Relaxed point defects in BaSrHfSnO6 (F-43m)

Each is one defect in a periodic cell, named by the atoms that it adds and removes. Nearby atoms may have rearranged, and its site needn't be the most stable one. Unless it was free, the lattice is the bulk crystal's, which may come from another functional.

La in place of one Sr atom (Ba6Hf6LaO36Sn6Sr5, charge +1), relaxed in HSE06:
60
Lattice="8.2417 4.1208 -4.1208 4.1208 -8.2417 -4.1208 -4.1208 -4.1208 -8.2417" pbc="T T T"
Sn 6.179 -6.181 -14.429
O 4.122 -10.213 -14.254
O 6.346 -8.235 -14.346
O 8.251 -6.073 -14.238
O 1.818 -10.197 -12.372
Ba 4.123 -8.242 -12.387
O 2.286 -6.16 -12.355
O 5.94 -6.088 -12.362
Sr 4.106 -4.12 -12.42
Ba 8.229 -4.119 -12.369
O 0 -6.39 -10.561
O 8.243 -6.4 -10.573
O 4.122 -2.245 -10.536
Hf 2.055 -10.319 -10.323
Sn 2.055 -6.176 -10.309
Hf 6.188 -6.175 -10.315
O 1.926 -4.12 -10.3
O 10.178 -4.124 -10.347
Hf 2.059 -2.057 -10.313
Sn 6.175 -2.066 -10.304
O 6.025 0.003 -10.27
O 2.304 -8.239 -10.157
O 5.941 -8.247 -10.231
O 6.332 -4.126 -10.224
O 8.243 -1.98 -10.134
O 4.122 -6.157 -10.036
La 4.108 -8.252 -8.316
Sr -0.001 -4.134 -8.298
Ba 4.117 -4.112 -8.251
Sr 8.225 -4.13 -8.257
Sr 4.109 -0.05 -8.301
O -1.86 -6.151 -8.243
O 6.391 -6.182 -8.247
O 1.834 -6.094 -8.249
O 2.271 -2.016 -8.239
O 5.968 -1.979 -8.242
Ba 8.237 -0.014 -8.246
O 4.125 -6.472 -6.523
O -0.002 -2.27 -6.437
O 8.24 -2.256 -6.422
Hf 2.042 -6.185 -6.187
Sn 6.183 -6.183 -6.191
O 6.013 -4.127 -6.185
Sn 2.055 -2.069 -6.192
Hf 6.176 -2.063 -6.185
O 10.153 0.005 -6.201
Sn 6.175 2.057 -6.189
O 2.251 -4.123 -6.08
O 6.357 0.006 -6.116
O 4.112 -1.949 -5.996
O 8.245 2.185 -6.025
Sr 4.106 -4.141 -4.156
O 2.282 -6.172 -4.132
O -1.752 -1.955 -4.128
O 1.744 -1.889 -4.128
Ba 4.135 0.007 -4.126
O 5.965 2.162 -4.133
Ba 8.233 4.113 -4.121
Hf 2.06 -2.062 -2.055
O 2.22 0.002 -1.997

La in place of one Sr atom (Ba6Hf6LaO36Sn6Sr5, charge -1), relaxed in HSE06:
60
Lattice="8.2417 4.1208 -4.1208 4.1208 -8.2417 -4.1208 -4.1208 -4.1208 -8.2417" pbc="T T T"
Ba 8.244 -8.212 -16.44
O 6.316 -8.23 -14.55
Sn 6.192 -6.164 -14.466
O 4.1 -10.13 -14.261
O 8.235 -6.077 -14.265
O 1.805 -10.288 -12.355
Ba 4.16 -8.255 -12.364
O 6.011 -6.207 -12.39
O 2.263 -6.037 -12.375
Sr 4.132 -4.115 -12.389
Ba 8.211 -4.169 -12.35
O -0.034 -6.369 -10.589
O 8.253 -6.426 -10.544
O 4.115 -2.236 -10.497
O 2.195 -8.255 -10.426
O 6.261 -4.144 -10.375
Hf 2.073 -10.328 -10.3
Sn 2.023 -6.178 -10.334
Hf 6.195 -6.188 -10.335
Hf 2.044 -2.055 -10.3
Sn 6.203 -2.085 -10.289
O 5.855 -8.172 -10.142
O 4.097 -6.08 -10.139
O 10.155 -4.213 -10.131
O 1.855 -4.139 -10.13
O 8.259 -2.142 -10.09
O 6.028 -0.014 -10.142
La 4.067 -8.172 -8.422
O 1.979 -6.586 -8.319
Sr 8.258 -4.151 -8.27
Ba 4.124 -4.101 -8.269
Sr 0.007 -4.047 -8.251
O 6.119 -2.166 -8.272
O 2.236 -1.863 -8.285
Sr 4.108 -0.079 -8.266
O 2.349 -10.094 -8.222
O -1.772 -6.051 -8.164
O 6.376 -6.071 -8.243
O 1.954 -4.387 -6.757
O 4.14 -6.48 -6.507
O 8.31 -2.272 -6.455
O -0.082 -2.218 -6.454
O 4.347 -1.533 -6.313
O 6.578 0.023 -6.252
Hf 2.047 -6.256 -6.239
Sn 6.17 -6.163 -6.173
Hf 6.236 -2.024 -6.218
O 5.911 -4.103 -6.05
Sn 2.158 -2.174 -6.119
O 10.17 0.027 -6.121
Sn 6.224 2.017 -6.136
O 8.233 2.096 -5.632
O 2.352 -5.96 -4.187
Ba 0.087 -4.093 -4.19
Ba 4.055 -0.029 -4.126
O 5.889 1.949 -4.096
Sr 4.246 -4.204 -3.997
O 1.339 -1.644 -3.783
Hf 2.003 -1.998 -1.969
O 2.299 0.056 -1.892

La in place of one Sr atom (Ba6Hf6LaO36Sn6Sr5, atomic moments summing to 1 μB), relaxed in HSE06:
60
Lattice="8.2417 4.1208 -4.1208 4.1208 -8.2417 -4.1208 -4.1208 -4.1208 -8.2417" pbc="T T T"
O 6.32 -8.234 -14.43
Sn 6.182 -6.184 -14.441
O 4.169 -10.208 -14.213
O 8.244 -6.128 -14.167
Ba 4.095 -8.247 -12.386
O 5.928 -6.159 -12.38
Sr 4.121 -4.107 -12.395
Ba 8.205 -4.129 -12.371
O 1.836 -10.14 -12.255
O 2.311 -6.097 -12.345
O 0.012 -6.463 -10.605
O 8.237 -6.44 -10.622
O 4.128 -2.205 -10.522
Hf 2.045 -10.317 -10.289
Sn 2.044 -6.178 -10.292
Hf 6.197 -6.184 -10.333
O 1.951 -4.12 -10.272
O 6.263 -4.128 -10.318
Hf 2.07 -2.057 -10.314
Sn 6.168 -2.059 -10.306
O 6.034 0.009 -10.261
O 5.945 -8.258 -10.203
O 9.964 -4.142 -10.199
O 2.292 -8.23 -10.134
O 8.197 -1.967 -10.09
O 4.117 -6.179 -10.006
La 4.134 -8.321 -8.37
O 1.668 -6.062 -8.262
O 6.522 -6.1 -8.327
Sr -0.024 -4.108 -8.304
Sr 4.108 -0.045 -8.321
O -1.867 -6.143 -8.241
Ba 4.144 -4.134 -8.242
Sr 8.236 -4.123 -8.246
O 2.293 -1.985 -8.236
O 5.954 -1.978 -8.246
O 3.899 -6.678 -6.722
O 8.252 -2.223 -6.452
O 0.013 -2.244 -6.372
Hf 2 -6.207 -6.216
Sn 6.206 -6.184 -6.216
Sn 2.074 -2.08 -6.199
Hf 6.194 -2.022 -6.192
Sn 6.164 2.078 -6.178
O 2.274 -4.134 -6.138
O 6.051 -4.023 -6.146
O 6.383 0.043 -6.141
O 10.132 -0.016 -6.131
O 4.122 -1.923 -6
Ba 4.136 -8.214 -4.153
Sr 4.144 -4.123 -4.202
O 2.339 -6.103 -4.145
Ba 0.006 -4.122 -4.12
O 1.804 -1.977 -4.131
O -1.747 -1.912 -4.09
Ba 4.144 0.003 -4.122
O 5.995 2.089 -4.122
Hf 2.079 -2.075 -2.06
O 2.376 -0.084 -2.001
O 0.01 -1.872 -1.926

La in place of one Sr atom (Ba6Hf6LaO36Sn6Sr5, charge -2, atomic moments summing to 1 μB), loosely relaxed in HSE06:
60
Lattice="8.2417 4.1208 -4.1208 4.1208 -8.2417 -4.1208 -4.1208 -4.1208 -8.2417" pbc="T T T"
O 6.254 -8.308 -14.383
Sn 6.186 -6.159 -14.404
O 2.393 -10.292 -12.366
O 5.718 -2.248 -12.365
Ba 4.124 -8.177 -12.333
Sr 3.929 -4.109 -12.344
O 6.643 -6.373 -12.233
O 4.226 -5.927 -10.686
O 0.185 -9.976 -10.645
O 2.036 -4.111 -10.353
Sn 6.172 -2.09 -10.361
O 6.016 -0.066 -10.379
Hf 2.137 -10.371 -10.278
Sn 1.954 -6.269 -10.312
Hf 6.182 -6.174 -10.302
Hf 2.034 -2.085 -10.314
O 5.926 -8.259 -10.157
O 6.374 -4.116 -10.236
O 4.101 -2.121 -10.08
O 2.835 -8.576 -9.894
O 8.238 -6.163 -9.905
O -0.275 -5.778 -9.827
Sr 4.122 -0.075 -8.375
Ba 0.014 -8.236 -8.307
Ba 4.096 -4.126 -8.29
O 9.926 -2.259 -8.299
O 1.803 -2.113 -8.255
O 6.413 -2.056 -8.314
O 5.834 -6.262 -8.206
Sr 8.19 -4.154 -8.239
Ba 12.292 -4.085 -8.193
Sr 0.006 -3.991 -8.208
Ba 8.253 -0.05 -8.185
O 5.841 1.827 -8.235
La 4.143 -8.135 -8.138
O 2.578 -6.28 -8.112
O 0 -6.012 -6.558
O 4.045 -1.876 -6.576
O 8.203 -6.131 -6.437
O 2.022 -8.253 -6.294
O 6.182 -4.109 -6.323
Hf 2.043 -6.16 -6.172
Sn 2.037 -2.074 -6.187
Hf 6.123 -2.04 -6.233
Sn 6.112 2.049 -6.196
Sn 6.145 -6.134 -6.14
O 2.256 -4.133 -6.109
O 0.07 -2.544 -6.082
O 6.211 0.014 -6.128
O 8.134 -1.976 -5.859
O 4.111 -6.115 -5.782
O 5.668 -2.158 -4.325
Sr 3.999 -4.08 -4.156
O 2.236 -2 -4.126
Ba 4.089 -0.023 -4.075
O 6.406 2.057 -4.134
O -0.102 -1.905 -2.402
O 2.108 -3.99 -2.233
O 1.813 0.084 -2.096
Hf 1.98 -2.001 -2.016

La in place of one Sr atom (Ba6Hf6LaO36Sn6Sr5, charge -3), relaxed in HSE06:
60
Lattice="8.2417 4.1208 -4.1208 4.1208 -8.2417 -4.1208 -4.1208 -4.1208 -8.2417" pbc="T T T"
O 6.034 -8.193 -14.581
Sn 6.158 -6.134 -14.432
O 8.233 -6.257 -14.262
O 1.771 -10.25 -12.428
O 6.085 -6.281 -12.376
O 2.264 -5.957 -12.397
Ba -0.008 -12.308 -12.32
Ba 4.203 -8.257 -12.342
Sr 4.12 -4.255 -12.286
O 1.972 -8.184 -10.658
O -0.013 -6.109 -10.546
O 5.965 -4.074 -10.545
Hf 2.118 -10.253 -10.37
Sn 2.029 -6.171 -10.372
O 8.166 -5.975 -10.395
O 4.129 -1.941 -10.423
Hf 6.184 -6.129 -10.315
Hf 2.051 -2.058 -10.31
Sn 6.22 -2.055 -10.309
O -1.879 -8.199 -10.234
O 4.06 -6.18 -10.17
O 2.115 -4.114 -10.178
O 8.279 -2.342 -10.064
O 6.18 0.037 -10.078
O 5.89 -8.076 -10.025
O 0.033 -2.313 -10.012
O 2.415 -9.691 -8.509
Sr 4.101 -0.028 -8.418
O 1.972 -6.416 -8.303
Sr 8.31 -4.215 -8.314
Sr 0.112 -4.076 -8.278
Ba 4.109 -4.134 -8.301
O 6.133 -2.252 -8.295
O 2.322 -1.832 -8.276
Ba 0.055 -8.274 -8.226
La 4.207 -8.137 -8.238
O 6.319 -6.025 -8.249
O -1.551 -5.88 -8.131
O -0.037 -2.138 -6.579
O 4.143 -6.204 -6.465
O 1.777 -4.285 -6.492
O 5.149 -0.514 -6.39
O 6.87 -4.203 -6.276
Hf 2.072 -6.232 -6.21
Sn 6.235 -6.111 -6.184
Hf 6.137 -2.203 -6.201
O 8.261 -1.721 -6.245
Sn 6.29 1.934 -6.162
O 2.251 -8.279 -6.052
Sn 2.183 -2.138 -6.142
O 4.496 -3.213 -5.952
O 8.471 1.91 -5.247
Ba -0.01 -4.119 -4.179
Ba 4.05 0.004 -4.161
O 2.25 -5.999 -4.139
O 5.862 2.015 -4.044
Sr 4.095 -4.21 -3.904
O 1.209 -1.891 -3.735
O 1.93 0.074 -2.124
Hf 2.01 -2.014 -1.912
